Monoclinic Ba2SiOSe3 from first principles

This crystal was derived from Ba2SiSSe3 (P21/m; itself a constructed crystal) by replacing S by O.

Method
Structure relaxed by HSE06 in the program VASP. Also run on that structure: the hybrid HSE12 (VASP). Relaxed separately: r2SCAN (VASP) and the machine-learned potential SevenNet-l3i5+D3(BJ).

Computing times, on virtual CPUs of a shared Intel Xeon server
Method | k-points | One run
HSE06 (VASP) | 3×3×2 | 11 min on 16 CPUs
r2SCAN (VASP) | 4×4×3 | 4.4 min on 8 CPUs
HSE12 (VASP) | 3×2×2 | 4.5 min on 12 CPUs
SevenNet-l3i5+D3(BJ) | n/a | under 1 s on 1 CPU
One run is the wall time to compute the 14-atom cell from scratch, at fixed geometry with those k-points, plus any analysis of its bands, orbitals and charges, which differs between methods. Semilocal runs correct the energies, forces and stresses of HSE06 (VASP) for a coarse k-mesh, and a single run's time leaves them out.

A machine-learned potential finds that this structure, once disturbed, distorts and gains at least 26 meV per atom. HSE12 is a refit of the screened hybrid HSE06, with more exact exchange. The HSE06 k-mesh is coarse, which can put its gap about 0.05 eV off.

Structure
The crystal is monoclinic, P21/m (No. 11), with a = 6.806 Å, b = 7.033 Å, c = 9.308 Å, β = 104.5°. Its sites are Si 2e (0.279, 3/4, 0.201); O 2e (0.122, 3/4, 0.042); Se 2e (0.118, 3/4, 0.390), 4f (0.492, 0.004, 0.242); Ba 2e (0.272, 1/4, 0.464), 2e (0.239, 1/4, 0.951). Si has 1 O at 1.59 and 3 Se at 2.27 to 2.29 Å.

Properties
Property | Method and value
Band gap (eV) | HSE06 gives 3.43, r2SCAN gives 2.89, HSE12 gives 3.73
Formation energy (eV/atom) | HSE06 gives −1.952, r2SCAN gives −2.014, SevenNet-l3i5+D3(BJ) gives −1.787
Volume per atom (Å³) | HSE06 gives 30.81, r2SCAN gives 30.60, SevenNet-l3i5+D3(BJ) gives 29.98
Harmonic-mean electron mass (m_e) | HSE06 gives 0.713, r2SCAN gives 0.758

In HSE06 the gap is direct. OFR2 in the program VASP has no result, as it failed a test of convergence.

Stability
At 0 K, SevenNet-l3i5+D3(BJ) finds it unstable, with imaginary vibration at the zone centre (down to 64i cm⁻¹).